Relaxed structures from a DFT study of the reaction B2H6(g) → BH3* + BH3(g) (dissociative adsorption) at the two atoms of one dimer (bare Si and bare Si) on otherwise H-covered Si(001)-2×1, with one Ga atom just under the site

They can include metastable forms and reference structures, such as a clean host or a free molecule. Learned potentials proposed many of the starting structures, and made any amorphous part.

A slab (BGaH49Si111, net moment 1 μB), relaxed in r2SCAN+rVV10 with the first 64 atoms held:
162
Lattice="15.3748 0 0 0 15.3748 0 0 0 27.5" pbc="T T F"
H 1.922 0.789 6
H 5.766 0.789 6
H 9.609 0.789 6
H 13.453 0.789 6
H 1.922 3.055 6
H 5.766 3.055 6
H 9.609 3.055 6
H 13.453 3.055 6
H 1.922 4.633 6
H 5.766 4.633 6
H 9.609 4.633 6
H 13.453 4.633 6
H 1.922 6.899 6
H 5.766 6.899 6
H 9.609 6.899 6
H 13.453 6.899 6
H 1.922 8.476 6
H 5.766 8.476 6
H 9.609 8.476 6
H 13.453 8.476 6
H 1.922 10.742 6
H 5.766 10.742 6
H 9.609 10.742 6
H 13.453 10.742 6
H 1.922 12.32 6
H 5.766 12.32 6
H 9.609 12.32 6
H 13.453 12.32 6
H 1.922 14.586 6
H 5.766 14.586 6
H 9.609 14.586 6
H 13.453 14.586 6
Si 1.922 1.922 6.968
Si 5.766 1.922 6.968
Si 9.609 1.922 6.968
Si 13.453 1.922 6.968
Si 1.922 5.766 6.968
Si 5.766 5.766 6.968
Si 9.609 5.766 6.968
Si 13.453 5.766 6.968
Si 1.922 9.609 6.968
Si 5.766 9.609 6.968
Si 9.609 9.609 6.968
Si 13.453 9.609 6.968
Si 1.922 13.453 6.968
Si 5.766 13.453 6.968
Si 9.609 13.453 6.968
Si 13.453 13.453 6.968
Si 0 1.922 8.327
Si 3.844 1.922 8.327
Si 7.687 1.922 8.327
Si 11.531 1.922 8.327
Si 0 5.766 8.327
Si 3.844 5.766 8.327
Si 7.687 5.766 8.327
Si 11.531 5.766 8.327
Si 0 9.609 8.327
Si 3.844 9.609 8.327
Si 7.687 9.609 8.327
Si 11.531 9.609 8.327
Si 0 13.453 8.327
Si 3.844 13.453 8.327
Si 7.687 13.453 8.327
Si 11.531 13.453 8.327
Si 3.883 0 9.685
Si 7.657 0.001 9.686
Si 11.567 0 9.684
Si 15.348 -0.001 9.683
Si 3.869 3.837 9.678
Si 7.643 3.847 9.692
Si 15.338 3.841 9.68
Si 11.548 3.85 9.698
Si 3.878 7.69 9.682
Si 7.654 7.685 9.693
Si 11.56 7.686 9.688
Si 15.343 7.688 9.683
Si 3.883 11.53 9.683
Si 7.651 11.533 9.677
Si 11.578 11.533 9.673
Si 15.355 11.532 9.679
Si 9.618 11.562 10.926
Si 9.613 0.012 10.959
Si 1.916 3.838 10.953
Si 9.585 3.86 10.99
Si 1.922 7.685 10.955
Si 9.609 7.688 10.977
Si 1.931 11.529 10.959
Si 1.928 15.373 10.958
Si 5.771 0.001 11.133
Si 5.744 3.837 11.122
Si 13.453 3.834 11.12
Si 5.759 7.671 11.129
Si 13.453 7.679 11.123
Si 5.77 11.523 11.128
Si 13.467 11.537 11.113
Si 13.46 15.371 11.12
Si 9.62 9.647 12.238
Si 1.929 1.919 12.274
Si 9.61 1.925 12.286
Si 1.9 5.761 12.264
Si 9.6 5.799 12.341
Si 1.937 9.605 12.273
Si 1.931 13.451 12.274
Si 9.616 13.459 12.267
Si 5.78 1.921 12.539
Si 13.463 1.912 12.523
Si 5.732 5.748 12.516
Si 13.475 5.752 12.523
Si 5.78 9.596 12.528
Si 13.488 9.614 12.505
Si 5.77 13.446 12.525
Si 13.466 13.45 12.524
Si 3.709 5.755 13.74
Si 11.452 9.686 13.72
Si 0.116 1.916 13.765
Si 3.742 1.92 13.769
Si 7.814 1.885 13.793
Si 11.439 1.908 13.763
Si 11.463 5.674 13.765
Si 0.111 5.758 13.772
Si 0.126 9.608 13.768
Si 3.748 9.601 13.772
Si 7.829 9.626 13.756
Si 0.119 13.45 13.767
Si 3.742 13.449 13.769
Si 7.804 13.43 13.76
Si 11.433 13.453 13.757
Ga 7.664 5.642 13.911
Si 10.786 7.69 14.709
Si 8.393 7.663 14.886
Si 0.718 3.835 14.989
Si 3.124 3.843 14.982
Si 10.831 3.788 15.034
Si 0.722 7.682 14.985
Si 3.13 7.673 14.978
Si 0.728 11.53 14.988
Si 3.136 11.526 14.988
Si 8.418 11.53 14.994
Si 10.819 11.551 15.002
Si 8.413 15.334 14.984
Si 0.724 15.371 14.988
Si 3.132 15.372 14.988
Si 10.82 15.364 14.985
Si 8.434 3.732 15.1
H 10.982 7.78 16.333
H 0.177 3.834 16.38
H 11.45 3.804 16.392
H 3.665 3.858 16.374
H 0.184 7.689 16.378
H 3.666 7.662 16.372
H 0.189 11.527 16.381
H 3.669 11.529 16.383
H 7.877 11.52 16.384
H 11.38 11.525 16.384
H 7.882 15.331 16.38
H 0.186 15.369 16.38
H 3.665 15.37 16.382
H 11.365 15.359 16.375
H 7.987 3.582 16.518
B 9.652 7.724 16.563
H 9.489 8.787 17.092
H 9.576 6.694 17.165

A slab (BGaH49Si111, net moment 1 μB), relaxed in r2SCAN+rVV10 with the first 64 atoms held:
162
Lattice="15.3748 0 0 0 15.3748 0 0 0 27.5" pbc="T T F"
H 1.922 0.789 6
H 5.766 0.789 6
H 9.609 0.789 6
H 13.453 0.789 6
H 1.922 3.055 6
H 5.766 3.055 6
H 9.609 3.055 6
H 13.453 3.055 6
H 1.922 4.633 6
H 5.766 4.633 6
H 9.609 4.633 6
H 13.453 4.633 6
H 1.922 6.899 6
H 5.766 6.899 6
H 9.609 6.899 6
H 13.453 6.899 6
H 1.922 8.476 6
H 5.766 8.476 6
H 9.609 8.476 6
H 13.453 8.476 6
H 1.922 10.742 6
H 5.766 10.742 6
H 9.609 10.742 6
H 13.453 10.742 6
H 1.922 12.32 6
H 5.766 12.32 6
H 9.609 12.32 6
H 13.453 12.32 6
H 1.922 14.586 6
H 5.766 14.586 6
H 9.609 14.586 6
H 13.453 14.586 6
Si 1.922 1.922 6.968
Si 5.766 1.922 6.968
Si 9.609 1.922 6.968
Si 13.453 1.922 6.968
Si 1.922 5.766 6.968
Si 5.766 5.766 6.968
Si 9.609 5.766 6.968
Si 13.453 5.766 6.968
Si 1.922 9.609 6.968
Si 5.766 9.609 6.968
Si 9.609 9.609 6.968
Si 13.453 9.609 6.968
Si 1.922 13.453 6.968
Si 5.766 13.453 6.968
Si 9.609 13.453 6.968
Si 13.453 13.453 6.968
Si 0 1.922 8.327
Si 3.844 1.922 8.327
Si 7.687 1.922 8.327
Si 11.531 1.922 8.327
Si 0 5.766 8.327
Si 3.844 5.766 8.327
Si 7.687 5.766 8.327
Si 11.531 5.766 8.327
Si 0 9.609 8.327
Si 3.844 9.609 8.327
Si 7.687 9.609 8.327
Si 11.531 9.609 8.327
Si 0 13.453 8.327
Si 3.844 13.453 8.327
Si 7.687 13.453 8.327
Si 11.531 13.453 8.327
Si 3.884 0.001 9.686
Si 7.656 0.001 9.686
Si 11.566 0 9.684
Si 15.349 -0.001 9.682
Si 3.872 3.839 9.68
Si 7.647 3.847 9.693
Si 11.554 3.847 9.693
Si 15.339 3.842 9.681
Si 3.876 7.69 9.682
Si 7.655 7.685 9.692
Si 11.558 7.688 9.687
Si 15.341 7.688 9.682
Si 3.877 11.531 9.681
Si 7.65 11.531 9.68
Si 11.572 11.531 9.677
Si 15.35 11.532 9.68
Si 9.614 11.551 10.938
Si 1.928 0 10.958
Si 9.613 0.007 10.958
Si 1.917 3.84 10.954
Si 9.6 3.849 10.979
Si 1.92 7.686 10.955
Si 9.611 7.672 10.977
Si 1.926 11.531 10.959
Si 5.772 0.007 11.135
Si 5.749 3.845 11.125
Si 13.452 3.838 11.123
Si 5.759 7.675 11.127
Si 13.451 7.681 11.121
Si 5.763 11.533 11.123
Si 13.462 11.536 11.116
Si 13.46 15.371 11.118
Si 1.93 1.921 12.274
Si 9.614 1.921 12.285
Si 1.897 5.763 12.266
Si 9.586 5.774 12.328
Si 1.926 9.608 12.272
Si 9.613 9.623 12.25
Si 1.928 13.453 12.274
Si 9.615 13.457 12.269
Si 5.782 1.929 12.542
Si 13.464 1.912 12.52
Si 5.729 5.758 12.52
Si 13.462 5.759 12.525
Si 5.758 9.607 12.518
Si 13.474 9.611 12.506
Si 5.767 13.452 12.527
Si 13.464 13.452 12.521
Si 3.706 5.76 13.742
Si 11.445 9.646 13.735
Si 0.115 1.918 13.764
Si 3.742 1.924 13.77
Si 7.818 1.902 13.795
Si 11.442 1.904 13.762
Si 11.444 5.693 13.761
Si 0.103 5.761 13.77
Si 0.115 9.61 13.767
Si 3.735 9.606 13.772
Si 7.797 9.678 13.753
Si 7.802 13.447 13.762
Si 0.116 13.453 13.766
Si 3.738 13.453 13.77
Si 11.433 13.451 13.757
Ga 7.683 5.632 13.896
Si 8.391 7.685 14.796
Si 10.842 7.682 14.826
Si 0.722 -0.001 14.987
Si 3.13 0.002 14.988
Si 0.713 3.839 14.987
Si 3.12 3.847 14.982
Si 10.849 3.792 15.024
Si 0.713 7.685 14.985
Si 3.121 7.677 14.978
Si 0.72 11.532 14.987
Si 3.128 11.53 14.988
Si 10.828 11.54 14.991
Si 8.426 11.556 15.001
Si 8.416 15.349 14.985
Si 10.824 15.362 14.985
Si 8.453 3.742 15.11
H 0.172 3.836 16.379
H 11.468 3.807 16.382
H 3.658 3.861 16.375
H 0.177 7.691 16.378
H 3.658 7.669 16.372
H 8.397 7.922 16.433
H 0.182 11.53 16.38
H 3.661 11.53 16.383
H 7.883 11.532 16.391
H 11.378 11.521 16.378
H 7.884 15.341 16.38
H 0.184 15.372 16.38
H 3.663 15.373 16.383
H 11.367 15.356 16.375
H 8.003 3.593 16.526
B 9.715 7.827 16.558
H 9.98 8.898 17.028
H 9.824 6.815 17.188

A slab (BGaH49Si111, net moment 1 μB), relaxed in r2SCAN+rVV10 with the first 64 atoms held:
162
Lattice="15.3748 0 0 0 15.3748 0 0 0 27.5" pbc="T T F"
H 1.922 0.789 6
H 5.766 0.789 6
H 9.609 0.789 6
H 13.453 0.789 6
H 1.922 3.055 6
H 5.766 3.055 6
H 9.609 3.055 6
H 13.453 3.055 6
H 1.922 4.633 6
H 5.766 4.633 6
H 9.609 4.633 6
H 13.453 4.633 6
H 1.922 6.899 6
H 5.766 6.899 6
H 9.609 6.899 6
H 13.453 6.899 6
H 1.922 8.476 6
H 5.766 8.476 6
H 9.609 8.476 6
H 13.453 8.476 6
H 1.922 10.742 6
H 5.766 10.742 6
H 9.609 10.742 6
H 13.453 10.742 6
H 1.922 12.32 6
H 5.766 12.32 6
H 9.609 12.32 6
H 13.453 12.32 6
H 1.922 14.586 6
H 5.766 14.586 6
H 9.609 14.586 6
H 13.453 14.586 6
Si 1.922 1.922 6.968
Si 5.766 1.922 6.968
Si 9.609 1.922 6.968
Si 13.453 1.922 6.968
Si 1.922 5.766 6.968
Si 5.766 5.766 6.968
Si 9.609 5.766 6.968
Si 13.453 5.766 6.968
Si 1.922 9.609 6.968
Si 5.766 9.609 6.968
Si 9.609 9.609 6.968
Si 13.453 9.609 6.968
Si 1.922 13.453 6.968
Si 5.766 13.453 6.968
Si 9.609 13.453 6.968
Si 13.453 13.453 6.968
Si 0 1.922 8.327
Si 3.844 1.922 8.327
Si 7.687 1.922 8.327
Si 11.531 1.922 8.327
Si 0 5.766 8.327
Si 3.844 5.766 8.327
Si 7.687 5.766 8.327
Si 11.531 5.766 8.327
Si 0 9.609 8.327
Si 3.844 9.609 8.327
Si 7.687 9.609 8.327
Si 11.531 9.609 8.327
Si 0 13.453 8.327
Si 3.844 13.453 8.327
Si 7.687 13.453 8.327
Si 11.531 13.453 8.327
Si 7.655 0 9.686
Si 11.567 -0.001 9.683
Si 3.86 3.835 9.676
Si 15.332 3.839 9.677
Si 7.638 3.854 9.704
Si 11.522 3.863 9.723
Si 3.878 7.685 9.68
Si 7.656 7.683 9.691
Si 11.58 7.685 9.676
Si 15.348 7.687 9.679
Si 3.879 11.53 9.679
Si 7.655 11.533 9.677
Si 11.584 11.534 9.671
Si 15.355 11.532 9.678
Si 3.884 15.373 9.687
Si 15.349 15.372 9.681
Si 9.632 7.712 10.946
Si 9.626 11.575 10.923
Si 9.612 0.025 10.955
Si 1.907 3.833 10.954
Si 1.923 7.683 10.955
Si 1.93 11.525 10.959
Si 1.928 15.369 10.958
Si 5.733 3.822 11.121
Si 13.446 3.827 11.12
Si 9.557 3.913 11.052
Si 5.759 7.66 11.124
Si 13.465 7.678 11.121
Si 5.765 11.523 11.116
Si 13.471 11.529 11.113
Si 5.772 15.367 11.137
Si 13.462 15.363 11.117
Si 9.654 9.653 12.214
Si 1.926 1.915 12.275
Si 9.606 1.933 12.294
Si 1.885 5.757 12.263
Si 1.935 9.602 12.273
Si 1.931 13.447 12.273
Si 9.62 13.468 12.267
Si 9.59 5.915 12.421
Si 5.778 1.909 12.547
Si 13.463 1.902 12.519
Si 5.692 5.732 12.51
Si 13.486 5.748 12.515
Si 5.761 9.592 12.501
Si 13.49 9.608 12.505
Si 5.773 13.433 12.528
Si 13.467 13.442 12.52
Si 3.685 5.748 13.74
Si 7.819 9.573 13.68
Si 11.464 9.602 13.719
Si 7.814 1.832 13.801
Si 0.112 1.909 13.766
Si 3.737 1.913 13.772
Si 11.44 1.885 13.76
Si 11.497 5.693 13.774
Si 0.107 5.756 13.78
Si 0.126 9.601 13.768
Si 3.746 9.596 13.769
Si 0.119 13.442 13.766
Si 3.742 13.443 13.769
Si 7.809 13.376 13.761
Si 11.436 13.43 13.755
Ga 7.549 5.537 13.987
Si 8.564 7.538 14.548
Si 10.899 7.672 14.926
Si 0.707 3.828 14.993
Si 3.114 3.835 14.985
Si 10.87 3.784 15.012
Si 0.719 7.681 14.993
Si 3.125 7.669 14.976
Si 8.444 11.447 14.965
Si 0.727 11.522 14.988
Si 3.135 11.519 14.987
Si 10.847 11.496 14.968
Si 8.419 15.279 14.992
Si 10.827 15.338 14.986
Si 0.721 15.363 14.988
Si 3.13 15.364 14.989
Si 8.475 3.666 15.104
H 0.166 3.825 16.383
H 11.477 3.789 16.373
H 3.659 3.856 16.375
H 0.193 7.688 16.388
H 3.671 7.654 16.365
H 7.891 11.431 16.351
H 0.19 11.522 16.381
H 3.672 11.522 16.38
H 11.385 11.492 16.359
H 7.888 15.295 16.387
H 11.372 15.344 16.376
H 0.184 15.362 16.38
H 3.664 15.365 16.383
H 8.025 3.558 16.523
H 12.843 7.644 16.746
B 11.657 7.507 16.874
H 10.999 8.538 16.995
H 11.208 6.519 17.378
